Relaxed point defects in Li4CuCl5 (I4/m)

Each is one defect in a periodic cell, named by the atoms that it adds and removes. Nearby atoms may have rearranged, and its site needn't be the most stable one. Unless it was free, the lattice is the bulk crystal's, which may come from another functional.

One interstitial H atom (Cl25Cu5HLi20, charge +1), loosely relaxed in r2SCAN+rVV10:
51
Lattice="-4.0169 -4.0169 -7.589 0 8.0338 -5.0593 8.0338 0 -5.0593" pbc="T T T"
H 4.02 4.007 -16.459
Li 1.486 3.149 -15.142
Cl 4.022 4.014 -14.97
Cl 3.231 -1.671 -12.647
Cl 0.006 0.003 -12.631
Li 2.403 0.841 -12.645
Cl 4.814 1.625 -12.632
Li -0.808 2.4 -12.626
Cl 1.624 3.219 -12.632
Cu 4.022 4.013 -12.418
Cl 0.83 -2.44 -10.11
Li 3.153 -1.484 -10.094
Cl -2.418 -0.836 -10.125
Cl 5.595 -0.827 -10.135
Cu 0.002 0.01 -10.148
Cl 2.418 0.829 -10.117
Li -3.144 1.478 -10.075
Li 4.856 1.6 -10.093
Cl -0.828 2.435 -10.113
Li 1.594 3.199 -10.093
Li 6.431 4.822 -10.093
Li -1.485 4.883 -10.084
Cl 0.823 5.613 -10.139
Li 3.182 6.432 -10.104
Cl 5.698 7.242 -10.104
Cl 4.028 4.032 -10.03
Cl -1.67 -3.234 -7.59
Li 0.842 -2.406 -7.604
Cl 3.232 -1.631 -7.578
Li -2.401 -0.818 -7.584
Li 5.608 -0.821 -7.627
Cl -0.001 -0.015 -7.631
Li 2.421 0.839 -7.586
Cl 4.837 1.59 -7.584
Li -0.814 2.415 -7.59
Li 7.196 2.433 -7.631
Cl 1.589 3.209 -7.574
Cl -1.623 4.824 -7.581
Cl 6.46 4.838 -7.565
Li 0.831 5.589 -7.619
Cl 3.193 6.432 -7.581
Cu 4.023 3.987 -7.502
Cu -0.009 0.031 -5.231
Cl 2.447 0.798 -5.078
Li 4.827 1.608 -5.059
Cl -0.8 2.43 -5.07
Li 1.617 3.153 -5.067
Cl 0.789 5.684 -5.049
Cl 0.003 -0.01 -2.67
Li 2.449 0.821 -2.573
Cu 0.004 -0.009 -0.346

One interstitial H atom (Cl25Cu5HLi20, charge -1), loosely relaxed in r2SCAN+rVV10:
51
Lattice="-4.0169 -4.0169 -7.589 0 8.0338 -5.0593 8.0338 0 -5.0593" pbc="T T T"
Li 2.173 3.363 -15.751
Cl 4.183 3.955 -14.533
Cl 3.164 -1.054 -12.813
Li 2.498 1.133 -12.602
Li -0.872 2.375 -12.605
Cl 1.435 3.225 -12.615
Cl -0.093 0.023 -12.53
Cl 4.967 1.55 -12.542
Cu 3.61 4.285 -12.338
H 3.087 -3.493 -11.801
Li 3.355 -2.023 -10.521
Cl 5.154 6.955 -10.334
Cl 0.828 -2.57 -10.248
Li 6.32 4.819 -10.174
Cl -2.44 -0.825 -10.139
Cl 5.656 -0.827 -10.113
Cu 0.353 -0.252 -10.145
Cl 2.42 0.895 -10.109
Li 4.818 1.612 -10.089
Cl -0.82 2.447 -10.09
Li 1.532 3.182 -10.07
Cl 3.937 3.954 -10.135
Cl 0.74 5.586 -10.148
Li -3.105 1.604 -9.978
Li -1.601 4.773 -10.008
Li 2.954 6.404 -10.049
Li 0.766 -2.418 -7.659
Cl 3.056 -1.489 -7.73
Li -2.422 -0.778 -7.664
Cl -0.028 -0.039 -7.72
Cl 6.431 5.009 -7.684
Cl -1.647 -3.173 -7.607
Li 5.558 -0.915 -7.638
Li 2.404 0.886 -7.562
Li -0.824 2.468 -7.592
Li 7.254 2.467 -7.607
Cl 3.083 6.343 -7.564
Cl 4.809 1.716 -7.528
Cl 1.55 3.185 -7.541
Cl -1.43 4.884 -7.516
Li 0.825 5.611 -7.544
Cu 4.266 4.164 -7.266
Cu -0.1 0.038 -5.175
Cl 2.182 0.753 -5.058
Li 5.544 1.259 -5.132
Cu 0.147 7.894 -5.123
Cl -0.855 2.451 -5.015
Li 1.619 3.171 -5.036
Cl 0.787 5.638 -4.986
Li 2.362 0.768 -2.573
Cl -0.093 0.035 -2.467

One interstitial H atom (Cl25Cu5HLi20, atomic moments summing to 0.8 μB), loosely relaxed in r2SCAN+rVV10:
51
Lattice="-4.0169 -4.0169 -7.589 0 8.0338 -5.0593 8.0338 0 -5.0593" pbc="T T T"
H 4.012 4.015 -16.638
Li 1.653 3.214 -15.161
Cl 4.022 4.011 -14.59
Cl 3.184 -1.549 -12.704
Cl 0 -0.021 -12.605
Li 2.425 0.84 -12.637
Cl 4.864 1.491 -12.58
Li -0.84 2.416 -12.629
Cl 1.498 3.157 -12.587
Cu 4.006 3.995 -12.359
Cl 5.556 7.21 -10.173
Cl 0.855 -2.456 -10.137
Li 3.211 -1.646 -10.11
Cl 5.609 -0.853 -10.103
Cl -2.419 -0.815 -10.123
Cu 0.003 0.014 -10.143
Cl 2.422 0.804 -10.12
Li -3.198 1.639 -10.079
Li 4.846 1.569 -10.106
Cl -0.849 2.447 -10.095
Li 1.573 3.179 -10.111
Cl 4.018 4.01 -10.109
Li -1.639 4.819 -10.086
Li 6.463 4.866 -10.116
Cl 0.803 5.631 -10.131
Li 3.173 6.451 -10.122
Cl 0.004 0.005 -7.655
Cl -1.552 -3.182 -7.641
Li 0.844 -2.428 -7.603
Li 5.57 -0.868 -7.608
Li -2.416 -0.848 -7.595
Li 2.417 0.835 -7.597
Cl 4.841 1.63 -7.598
Li -0.845 2.423 -7.584
Li 7.208 2.47 -7.624
Cl 1.62 3.185 -7.602
Cl 6.451 4.863 -7.611
Li 0.864 5.574 -7.611
Cl 3.215 6.416 -7.601
Cl 3.16 -1.492 -7.549
Cl -1.481 4.862 -7.523
Cu 4.028 4.025 -7.447
Cu 0 -0.003 -5.275
Cl 2.414 0.831 -5.056
Li 4.856 1.593 -5.067
Cl -0.801 2.39 -5.069
Li 1.608 3.185 -5.058
Cl 0.858 5.554 -5.079
Cl 0.015 0.015 -2.65
Li 2.477 0.847 -2.559
Cu -0.003 0.007 -0.41
